Relaxed structures from a DFT study of the gas-phase reaction MoOF4 + SiH3OSiOSiH3 → MoO(SiF(OSiH3)2)F3; second reactant: a molecular model of a twofold Si, surface modeled: silica

They can include metastable forms and fragments. Learned potentials proposed many of the starting structures.

A free molecule (4 F, 6 H, 1 Mo, 3 O and 3 Si atoms, singlet), relaxed in ωB97X-D3(BJ):
17
pbc="F F F"
Mo 1.977 0.52 0.407
F 2.204 -0.972 -0.674
F 3.441 1.358 -0.364
F 1.127 2.151 0.67
F -0.25 0.786 -1.938
Si -0.363 0.107 -0.498
O -1.487 0.831 0.378
Si -1.857 2.146 1.31
H -1.065 2.098 2.561
H -1.578 3.392 0.56
H -3.302 2.052 1.623
O -0.692 -1.453 -0.64
Si -0.121 -2.899 -1.207
H 0.787 -3.493 -0.199
H -1.299 -3.776 -1.404
H 0.584 -2.696 -2.493
O 1.895 -0.151 1.908

The reactants' complex (4 F, 6 H, 1 Mo, 3 O and 3 Si atoms, singlet), relaxed in ωB97X-D3(BJ):
17
pbc="F F F"
Mo -0.975 -0.932 1.71
F 0.7 -1.455 2.27
F -2.239 0.126 0.794
F -0.653 -1.762 0.092
F -0.989 0.358 3.022
O -1.939 -2.054 2.407
Si -0.526 0.083 -2.607
H -0.415 0.646 -3.973
H 0.768 -0.533 -2.22
H -1.616 -0.917 -2.553
O -0.871 1.335 -1.579
Si -0.741 1.913 -0.064
O 0.287 0.706 0.652
Si 1.957 0.622 0.546
H 2.348 -0.7 0.018
H 2.541 0.867 1.882
H 2.361 1.697 -0.397
